Relaxed structures: P42/mnm MoO2(100) on P4/mmm PdHg(110)

7 cells of MoO2(100) on 6 of PdHg(110), with [011] along [1-11]; the film is strained by +2.7% and +2.0% in the plane and −3.0% along its normal. The learned potential PET-MAD placed the film on the substrate, for up to three pairs of terminations. DFT then relaxed up to 6 Å on each side of the interface, with the rest of the substrate held and the rest of the film rigid, and the same atoms of each slab alone.

The interface (36 Hg, 35 Mo, 70 O and 36 Pd atoms), relaxed in r2SCAN+rVV10:
177
Lattice="3.7907 4.2849 0 -11.3722 12.8547 0 0 0 38.4" pbc="T T F"
Hg -1.901 4.283 6.551
Hg 1.889 4.283 6.551
Hg -5.692 8.568 6.551
Hg -1.901 8.568 6.551
Hg -9.483 12.853 6.551
Hg -5.692 12.853 6.551
Pd -0.008 2.143 6.905
Pd -3.798 6.428 6.905
Pd -0.008 6.428 6.905
Pd -7.589 10.713 6.905
Pd -3.798 10.713 6.905
Pd -7.589 14.998 6.905
Hg 1.891 2.142 8.899
Pd -0.004 4.285 8.881
Pd 3.786 4.285 8.881
Hg -1.9 6.427 8.899
Hg 1.891 6.427 8.899
Pd -3.795 8.57 8.881
Pd -0.004 8.57 8.881
Hg -5.69 10.711 8.899
Hg -1.9 10.711 8.899
Pd -7.586 12.855 8.881
Pd -3.795 12.855 8.881
Hg -5.69 14.996 8.899
Pd -0.003 2.141 11.019
Hg -1.898 4.284 11.014
Hg 1.893 4.284 11.014
Pd -3.794 6.426 11.019
Pd -0.003 6.426 11.019
Hg -5.689 8.569 11.014
Hg -1.898 8.569 11.014
Pd -7.585 10.711 11.019
Pd -3.794 10.711 11.019
Hg -9.479 12.853 11.014
Hg -5.689 12.853 11.014
Pd -7.584 14.996 11.019
Hg 1.874 2.142 13.127
Pd 3.768 4.285 13.128
Hg 1.858 6.423 13.142
Hg -9.468 10.71 13.123
Hg -5.659 10.717 13.137
Pd -7.568 12.852 13.13
Pd -0.052 4.28 13.162
Hg -5.673 6.431 13.151
Hg -1.913 6.417 13.156
Pd -7.539 8.573 13.159
Pd -3.773 8.57 13.168
Pd -0.025 8.563 13.177
Pd -0.054 2.142 15.243
Hg 1.851 4.274 15.222
Pd -7.542 10.712 15.234
Hg -9.485 12.848 15.191
Hg -5.652 12.868 15.224
Pd -7.59 14.993 15.213
Hg -1.97 4.259 15.317
Pd -3.798 6.424 15.29
Pd -0.054 6.415 15.29
Hg -5.617 8.596 15.3
Hg -1.909 8.564 15.317
Pd -3.743 10.725 15.271
Pd -0.011 4.282 17.233
Pd 3.765 4.274 17.159
Pd -7.558 8.576 17.225
Pd -7.581 12.848 17.163
Pd -3.744 8.559 17.372
Pd -0.077 8.593 17.361
Hg -9.491 10.738 17.399
Hg -9.484 14.938 17.406
Hg 1.871 6.366 17.524
Hg -5.662 10.788 17.491
Hg -1.912 6.358 17.593
Hg -5.682 6.501 17.572
O -0.672 8.283 19.638
O -3.494 8.863 19.645
O 0.919 2.856 19.657
O -1.841 3.312 19.718
O -6.151 9.46 19.687
O -8.897 10.092 19.715
O -7.756 14.948 19.703
Mo 2.307 2.705 21.027
Mo -0.381 3.349 21.029
Mo -2.022 8.867 20.969
Mo -7.438 10.086 21.021
Mo -3.142 3.865 21.058
Mo -4.755 9.359 21.051
Mo -6.387 14.883 21.091
O 1.255 4.212 21.797
O -1.549 4.786 21.801
O -4.165 5.407 21.759
O -3.171 10.303 21.769
O -5.776 10.9 21.776
O -8.582 11.55 21.792
O -7.454 16.398 21.82
O -0.673 1.977 22.196
O 0.342 6.76 22.246
O -2.315 7.504 22.168
O -3.953 13.012 22.198
O -9.413 14.194 22.195
O -5.065 7.964 22.252
O -6.677 13.473 22.254
Mo -1.358 6.135 23.345
Mo -3.771 6.681 23.339
Mo -2.987 11.637 23.347
Mo 0.388 0.588 23.36
Mo 1.615 5.461 23.36
Mo -5.41 12.18 23.353
Mo -8.364 12.848 23.367
O -0.094 4.774 24.29
O -1.707 10.296 24.278
O -7.127 11.495 24.297
O 2.613 4.084 24.372
O -2.82 5.296 24.382
O -4.44 10.796 24.385
O -9.871 12.054 24.37
O -1.979 2.575 24.646
O -3.594 8.088 24.649
O -7.972 14.204 24.644
O 0.706 1.984 24.66
O -0.938 7.493 24.654
O -6.356 8.707 24.654
O -5.224 13.6 24.651
Mo 2.296 2.705 25.709
Mo -0.412 3.317 25.709
Mo -3.119 3.929 25.709
Mo -2.036 8.826 25.709
Mo -4.744 9.438 25.709
Mo -7.451 10.051 25.709
Mo -6.368 14.948 25.709
O 1.174 4.032 26.79
O -1.534 4.644 26.79
O -4.242 5.256 26.79
O -3.159 10.153 26.79
O -5.866 10.765 26.79
O -8.574 11.378 26.79
O -7.491 16.274 26.79
O -0.721 1.897 27.059
O 0.362 6.794 27.059
O -2.346 7.406 27.059
O -5.053 8.018 27.059
O -3.97 12.915 27.059
O -6.678 13.527 27.059
O -9.386 14.139 27.059
Mo 0.397 0.549 28.047
Mo 1.48 5.446 28.047
Mo -1.227 6.058 28.047
Mo -3.935 6.671 28.047
Mo -2.852 11.568 28.047
Mo -5.56 12.18 28.047
Mo -8.267 12.792 28.047
O 2.615 4.149 29.222
O -0.092 4.761 29.222
O -2.8 5.373 29.222
O -1.717 10.27 29.222
O -4.425 10.882 29.222
O -7.132 11.495 29.222
O -9.84 12.107 29.222
O 0.701 1.927 29.526
O -2.007 2.539 29.526
O -0.924 7.436 29.526
O -3.631 8.049 29.526
O -6.339 8.661 29.526
O -5.256 13.558 29.526
O -7.964 14.17 29.526
Mo 2.303 2.739 30.387
Mo -0.404 3.351 30.387
Mo -3.112 3.963 30.387
Mo -2.029 8.86 30.387
Mo -4.737 9.472 30.387
Mo -7.444 10.084 30.387
Mo -6.361 14.981 30.387
O 0.981 3.189 31.697
O -1.726 3.801 31.697
O -0.643 8.698 31.697
O -3.351 9.311 31.697
O -6.059 9.923 31.697
O -8.766 10.535 31.697
O -7.683 15.432 31.697

The strained slab of P42/mnm MoO2(100) alone (35 Mo and 70 O atoms), relaxed in r2SCAN+rVV10:
105
Lattice="3.7907 4.2849 0 -11.3722 12.8547 0 0 0 25.6" pbc="T T F"
O 0.915 2.978 6.757
O -0.706 8.398 6.811
O -8.868 10.261 6.813
O -3.509 8.883 6.877
O -6.134 9.479 6.873
O -1.949 2.956 7.107
O -7.873 14.497 7.158
Mo 2.218 2.717 8.092
Mo -0.359 3.325 8.143
Mo -3.259 3.858 8.159
Mo -2.06 8.896 8.173
Mo -4.779 9.366 8.232
Mo -7.42 10.124 8.172
Mo -6.285 14.842 8.164
O -1.6 4.73 8.909
O -7.455 16.357 8.869
O 1.227 4.222 8.995
O -4.219 5.401 8.992
O -3.207 10.298 8.994
O -5.787 10.9 8.982
O -8.544 11.568 8.977
O -2.345 7.478 9.313
O -3.961 13.016 9.338
O -0.677 2.001 9.361
O 0.295 6.797 9.431
O -5.087 7.954 9.409
O -9.426 14.272 9.371
O -6.631 13.538 9.461
Mo 0.41 0.572 10.496
Mo 1.598 5.483 10.486
Mo -1.374 6.123 10.49
Mo -3.785 6.682 10.502
Mo -3.005 11.658 10.51
Mo -5.413 12.204 10.515
Mo -8.379 12.899 10.486
O -0.109 4.778 11.435
O -7.136 11.527 11.442
O 2.623 4.105 11.503
O -2.829 5.302 11.542
O -1.724 10.313 11.451
O -9.877 12.071 11.504
O -4.453 10.826 11.556
O 0.697 1.976 11.814
O -1.992 2.596 11.793
O -0.959 7.497 11.8
O -3.607 8.111 11.793
O -6.359 8.738 11.801
O -5.225 13.619 11.817
O -7.977 14.233 11.798
Mo 2.287 2.718 12.857
Mo -0.42 3.331 12.857
Mo -3.128 3.943 12.857
Mo -2.045 8.84 12.857
Mo -4.753 9.452 12.857
Mo -7.46 10.064 12.857
Mo -6.377 14.961 12.857
O 1.165 4.045 13.938
O -1.543 4.658 13.938
O -4.25 5.27 13.938
O -3.167 10.167 13.938
O -5.875 10.779 13.938
O -8.583 11.391 13.938
O -7.5 16.288 13.938
O -0.73 1.91 14.207
O 0.353 6.807 14.207
O -2.354 7.42 14.207
O -5.062 8.032 14.207
O -3.979 12.929 14.207
O -6.687 13.541 14.207
O -9.394 14.153 14.207
Mo 0.389 0.563 15.194
Mo 1.472 5.46 15.194
Mo -1.236 6.072 15.194
Mo -3.944 6.684 15.194
Mo -2.861 11.581 15.194
Mo -5.568 12.193 15.194
Mo -8.276 12.805 15.194
O 2.607 4.162 16.37
O -0.101 4.775 16.37
O -2.809 5.387 16.37
O -1.726 10.284 16.37
O -4.433 10.896 16.37
O -7.141 11.508 16.37
O -9.849 12.12 16.37
O 0.692 1.941 16.674
O -2.016 2.553 16.674
O -0.932 7.45 16.674
O -3.64 8.062 16.674
O -6.348 8.674 16.674
O -5.265 13.571 16.674
O -7.973 14.183 16.674
Mo 2.295 2.752 17.535
Mo -0.413 3.365 17.535
Mo -3.121 3.977 17.535
Mo -2.038 8.874 17.535
Mo -4.745 9.486 17.535
Mo -7.453 10.098 17.535
Mo -6.37 14.995 17.535
O 0.973 3.203 18.845
O -1.735 3.815 18.845
O -0.652 8.712 18.845
O -3.36 9.324 18.845
O -6.067 9.936 18.845
O -8.775 10.548 18.845
O -7.692 15.445 18.845
